Relaxed structures from a DFT study of interstitial H next to interstitial O in SiC (P63mc); 4H polytype

They can include metastable forms, forms that only their symmetry keeps from distorting, and reference structures, such as a clean host or a free molecule. Many lattices were held, and may come from another functional. Learned potentials proposed many of the starting structures, and made any amorphous part.

A supercell with the defect (80 C, 1 H, 1 O and 80 Si atoms, net moment 1 μB), relaxed in HSE06:
162
Lattice="-6.1558 10.6622 0 7.6948 -2.6655 -10.0772 -12.3116 -5.3311 0" pbc="T T T"
Si 4.584 -2.674 -10.053
Si 1.545 -2.64 -10.059
Si -6.154 0.021 -10.073
Si 0.007 5.313 -10.07
Si -4.828 2.678 -9.954
Si -3.183 5.692 -9.878
C -6.155 -5.325 -8.192
C -3.079 -5.332 -8.193
C -7.691 -2.663 -8.19
C -4.615 -2.66 -8.194
C -1.541 -2.659 -8.194
C 4.627 -2.654 -8.167
C 1.527 -2.646 -8.168
C -9.236 0 -8.187
C -6.16 0.001 -8.186
C -3.075 0.008 -8.193
C 0.006 0.003 -8.188
C 3.081 0.002 -8.186
C -10.78 2.663 -8.188
C -7.711 2.659 -8.189
C -1.545 2.666 -8.22
C 1.55 2.664 -8.186
C -6.156 5.339 -8.191
C -0.004 5.328 -8.184
C -4.666 2.659 -8.123
C -3.089 5.356 -8.08
Si -4.622 -6.223 -7.568
Si -6.154 -3.551 -7.568
Si -3.076 -3.551 -7.572
Si -0.004 -3.54 -7.555
Si -7.699 -0.892 -7.558
Si -4.616 -0.884 -7.566
Si -1.534 -0.886 -7.562
Si 4.621 -0.885 -7.558
Si -9.246 1.776 -7.556
Si -3.086 1.781 -7.566
Si 0.005 1.777 -7.564
Si 3.083 1.775 -7.557
Si -7.692 4.438 -7.575
Si -1.546 4.44 -7.556
Si 1.539 4.439 -7.556
Si -0.006 7.112 -7.551
Si 1.536 -0.882 -7.546
Si -6.19 1.762 -7.523
Si -4.629 4.449 -7.516
Si -3.079 7.146 -7.542
C -7.702 -6.218 -5.666
C -9.235 -3.554 -5.662
C -6.158 -3.552 -5.675
C -3.075 -3.557 -5.679
C -10.772 -0.889 -5.661
C -7.696 -0.89 -5.662
C -4.616 -0.883 -5.676
C -1.54 -0.889 -5.665
C 1.537 -0.883 -5.653
C -12.314 1.776 -5.655
C -9.237 1.777 -5.66
C -3.076 1.779 -5.669
C -0.003 1.778 -5.668
C -10.771 4.441 -5.674
C -7.67 4.426 -5.694
C -1.534 4.439 -5.661
C -6.156 7.107 -5.657
C -6.163 1.765 -5.646
C -4.616 4.443 -5.64
C -3.079 7.126 -5.638
Si -6.166 -5.332 -5.07
Si -4.617 -2.658 -5.068
Si -9.198 5.312 -5.101
Si -7.697 -2.667 -5.044
Si -1.539 -2.667 -5.044
Si -12.309 -0.001 -5.037
Si -9.233 0 -5.038
Si -6.155 -0.007 -5.035
Si -3.076 0.001 -5.044
Si -0.003 0.002 -5.039
Si 3.075 0.003 -5.037
Si -13.85 2.672 -5.03
Si -10.775 2.667 -5.041
Si -7.691 2.659 -5.041
Si -4.615 2.663 -5.037
Si -1.538 2.666 -5.039
Si 1.538 2.666 -5.042
Si -6.149 5.329 -5.039
Si -3.07 5.34 -5.038
Si -4.618 8.003 -5.03
C -10.776 -2.667 -3.152
C -7.7 -2.668 -3.151
C -4.622 -2.678 -3.181
C -6.146 -0.012 -3.153
C -3.079 -0.008 -3.151
C -7.674 2.651 -3.158
C -4.605 2.66 -3.153
C -12.324 5.327 -3.179
C -9.159 5.287 -3.242
C -6.129 5.321 -3.155
C -9.237 -5.331 -3.148
C -12.306 0.001 -3.148
C -9.23 0.001 -3.148
C -0.006 -0.003 -3.149
C -13.841 2.675 -3.136
C -10.769 2.671 -3.146
C -1.537 2.66 -3.149
C -3.062 5.333 -3.147
C -7.696 7.989 -3.15
C -4.619 7.998 -3.141
Si -10.72 6.154 -2.741
Si -10.782 -4.443 -2.52
Si -7.703 -4.439 -2.522
Si -12.312 -1.777 -2.52
Si -9.239 -1.775 -2.521
Si -6.158 -1.785 -2.524
Si -3.087 -1.786 -2.528
Si -13.839 0.895 -2.518
Si -10.768 0.892 -2.519
Si -7.681 0.879 -2.517
Si -4.613 0.887 -2.518
Si -1.543 0.884 -2.513
Si -9.204 3.532 -2.54
Si -6.138 3.545 -2.521
Si -15.39 3.557 -2.518
Si -12.303 3.571 -2.518
Si -3.07 3.555 -2.52
Si -7.656 6.205 -2.541
Si -4.598 6.219 -2.52
Si -6.159 8.883 -2.516
H -9.663 6.997 -1.097
C -10.296 6.12 -0.975
C -10.811 -4.439 -0.625
C -12.32 -1.769 -0.625
C -9.263 -1.762 -0.627
C -6.237 -1.713 -0.64
C -13.828 0.913 -0.623
C -10.775 0.907 -0.625
C -7.687 0.884 -0.624
C -4.616 0.903 -0.629
C -1.558 0.884 -0.619
C -9.177 3.476 -0.643
C -6.131 3.546 -0.625
C -15.395 3.56 -0.622
C -12.285 3.634 -0.61
C -3.065 3.564 -0.624
C -13.942 6.236 -0.62
C -7.592 6.196 -0.633
C -4.576 6.222 -0.625
C -9.252 8.867 -0.612
C -6.163 8.883 -0.621
O -11.358 6.584 -0.168
Si -10.791 -2.661 -0.005
Si -7.736 -2.637 -0.003
Si -15.364 0.008 -0.002
Si -12.304 0.007 -0.004
Si -9.234 0.014 -0.005
Si -0.027 -0.002 -0.001
Si -7.658 2.63 -0.001
Si -10.754 2.682 -0.001
Si -4.6 2.667 -0.002
Si -1.542 2.663 -0.004
Si -9.04 5.196 -0.016
Si -15.451 5.33 0
Si -6.091 5.318 0
Si -4.619 7.994 0
